Relaxed structures: Fm-3m Pt(111) on Fd-3m ZnAl2O4(111)

8 cells of Pt(111) on 2 of ZnAl2O4(111), with [10-1] along [1-10]; the film is strained by +2.4% and +2.4% in the plane and −2.9% along its normal. The learned potential PET-MAD placed the film on the substrate, for up to three pairs of terminations. DFT then relaxed up to 6 Å on each side of the interface, with the rest of the substrate held and the rest of the film rigid, and the same atoms of each slab alone.

The interface (Al32O64Pt48Zn16), relaxed in r2SCAN+rVV10:
160
Lattice="-2.85 4.9364 0 -8.5501 -4.9364 0 0 0 44.8" pbc="T T F"
Al -5.715 3.277 7.062
Zn -5.801 -3.349 7.646
Zn -2.774 1.69 7.715
O -2.883 -0.165 7.911
O -7 2.537 7.929
O -4.432 2.521 7.918
O -9.844 -2.392 8.134
O -7.229 -2.381 8.103
O -8.526 -0.133 8.106
O -5.674 0.014 8.205
O -0.029 -0.017 8.194
Al -8.518 -3.272 9.028
Al -9.942 -0.804 9.028
Al -7.149 -0.836 9.015
Al -4.36 -0.798 9.174
Al -1.331 -0.769 9.191
Al -5.722 1.559 9.176
O -2.847 -1.644 9.997
O -8.536 -1.638 10.095
O -7.304 -4.216 10.256
O -5.671 -1.467 10.279
O -1.295 0.715 10.276
O -6.956 0.76 10.281
O -4.398 0.752 10.251
O -2.877 3.458 10.277
Zn -5.745 -3.315 10.882
Zn -2.809 1.67 10.922
Al -8.531 -4.925 11.458
Al -5.725 -0.014 11.479
Zn -8.555 -1.647 11.996
Zn -2.846 -1.642 12.013
O -8.55 -3.478 12.708
O -10.137 -0.729 12.708
O -6.963 -0.729 12.708
O -4.437 -0.729 12.708
O -1.263 -0.729 12.708
O -5.7 1.459 12.708
O -5.7 -3.291 12.84
O -2.85 1.645 12.84
Al -7.125 -4.114 13.806
Al -5.7 -1.646 13.806
Al -7.125 0.823 13.806
Al -4.275 0.823 13.806
Al -1.425 0.823 13.806
Al -2.85 3.291 13.806
O -5.7 0 14.771
O 0 0 14.771
O -6.963 -2.562 14.903
O -4.437 -2.562 14.903
O -8.55 0.187 14.903
O -2.85 0.187 14.903
O -4.113 2.375 14.903
O -1.587 2.375 14.903
Zn -8.55 -1.645 15.551
Zn -2.85 -1.646 15.551
Al -5.7 -3.291 16.133
Al -2.85 1.645 16.133
Zn -5.7 0 16.714
Zn 0 0 16.714
O -6.963 -4.02 17.362
O -5.7 -1.833 17.362
O -7.287 0.916 17.362
O -4.113 0.916 17.362
O -1.587 0.916 17.362
O -2.85 3.104 17.362
O -8.55 -1.645 17.494
O -2.85 -1.646 17.494
Al -7.125 -2.468 18.46
Al -4.275 -2.468 18.46
Al -8.55 0 18.46
Al -2.85 0 18.46
Al -4.275 2.468 18.46
Al -1.425 2.468 18.46
O -5.7 -3.291 19.425
O -2.85 1.645 19.425
O -8.55 -3.104 19.557
O -9.813 -0.916 19.557
O -7.287 -0.916 19.557
O -4.113 -0.916 19.557
O -1.587 -0.916 19.557
O -5.7 1.833 19.557
Zn -5.703 -0.002 20.099
Zn -8.548 -4.935 20.289
Al -8.594 -1.67 20.803
Al -2.815 -1.625 20.75
Zn -5.74 -3.312 21.353
Zn -2.816 1.666 21.368
O -4.111 -2.374 21.919
O -7.327 -2.407 22.027
O -8.598 -0.203 22.027
O -2.812 -0.18 22.003
O -5.715 -0.008 22.015
O -4.412 2.592 22.005
O -9.818 -2.375 22.124
O -8.543 -4.932 22.283
Al -7.149 -0.836 22.981
Al -4.26 -0.843 22.957
Al -5.709 1.669 22.958
Al -1.431 -0.822 23.247
Al -8.543 -3.293 23.284
Al -9.974 -0.811 23.284
O -5.7 -1.47 23.994
O -6.971 0.734 23.995
O -4.475 0.706 23.979
O -2.895 -1.671 24.09
O -8.512 -1.622 24.215
O -7.164 -4.134 24.285
O -1.322 0.755 24.285
O -2.86 3.419 24.289
Zn -2.986 1.569 24.668
Zn -8.373 1.745 24.818
Al -5.719 -0.015 25.082
Pt -7.205 -4.128 26.524
Pt -8.566 -1.622 26.465
Pt -1.398 0.816 26.543
Pt -2.876 3.37 26.526
Pt -2.852 -1.635 26.573
Pt -5.68 -1.659 26.935
Pt -7.121 0.836 26.934
Pt -4.246 0.85 26.893
Pt -8.466 -3.271 28.802
Pt -9.887 -0.816 28.789
Pt -4.181 4.128 28.825
Pt -2.678 1.706 28.884
Pt -7.125 -0.842 29.029
Pt -4.154 -0.825 29.004
Pt -8.573 1.613 29.042
Pt -5.636 1.715 29.013
Pt -9.867 -2.445 31.092
Pt -11.315 0.007 31.052
Pt -5.612 0.024 31.126
Pt -2.719 0.032 31.105
Pt -4.147 2.503 31.103
Pt -7.098 -2.472 31.167
Pt -8.521 -0.009 31.166
Pt -7.064 2.481 31.156
Pt -8.482 -1.631 33.302
Pt -5.632 -1.631 33.302
Pt -9.907 0.837 33.302
Pt -7.057 0.837 33.302
Pt -4.207 0.837 33.302
Pt -1.357 0.837 33.302
Pt -5.632 3.305 33.302
Pt -2.782 3.305 33.302
Pt -8.479 -3.276 35.483
Pt -9.905 -0.808 35.483
Pt -7.054 -0.808 35.483
Pt -4.205 -0.808 35.483
Pt -8.479 1.661 35.483
Pt -5.63 1.661 35.483
Pt -2.78 1.661 35.483
Pt -4.205 4.129 35.483
Pt -9.901 -2.451 37.702
Pt -7.051 -2.451 37.702
Pt -11.326 0.017 37.702
Pt -8.476 0.017 37.702
Pt -5.626 0.017 37.702
Pt -2.776 0.017 37.702
Pt -7.051 2.485 37.702
Pt -4.201 2.485 37.702

The strained slab of Fm-3m Pt(111) alone (Pt48), relaxed in r2SCAN+rVV10:
48
Lattice="-2.85 4.9364 0 -8.5501 -4.9364 0 0 0 24" pbc="T T F"
Pt -8.447 -1.62 6.535
Pt -5.597 -1.62 6.535
Pt -9.872 0.849 6.535
Pt -7.022 0.849 6.535
Pt -4.172 0.849 6.535
Pt -1.322 0.849 6.535
Pt -5.597 3.317 6.535
Pt -2.747 3.317 6.535
Pt -8.453 -3.269 8.756
Pt -9.878 -0.801 8.756
Pt -7.028 -0.801 8.756
Pt -4.178 -0.801 8.756
Pt -8.453 1.667 8.756
Pt -5.603 1.667 8.756
Pt -2.753 1.667 8.756
Pt -4.178 4.135 8.756
Pt -9.885 -2.451 10.926
Pt -7.035 -2.451 10.926
Pt -11.31 0.017 10.926
Pt -8.46 0.017 10.926
Pt -5.61 0.017 10.926
Pt -2.76 0.017 10.926
Pt -7.035 2.485 10.926
Pt -4.185 2.485 10.926
Pt -8.459 -1.628 13.091
Pt -5.609 -1.628 13.091
Pt -9.884 0.84 13.091
Pt -7.034 0.84 13.091
Pt -4.184 0.84 13.091
Pt -1.334 0.84 13.091
Pt -5.609 3.308 13.091
Pt -2.759 3.308 13.091
Pt -8.456 -3.273 15.272
Pt -9.881 -0.805 15.272
Pt -7.031 -0.805 15.272
Pt -4.181 -0.805 15.272
Pt -8.456 1.663 15.272
Pt -5.606 1.663 15.272
Pt -2.756 1.663 15.272
Pt -4.181 4.132 15.272
Pt -9.877 -2.449 17.492
Pt -7.027 -2.449 17.492
Pt -11.303 0.02 17.492
Pt -8.452 0.02 17.492
Pt -5.602 0.02 17.492
Pt -2.752 0.02 17.492
Pt -7.027 2.488 17.492
Pt -4.177 2.488 17.492
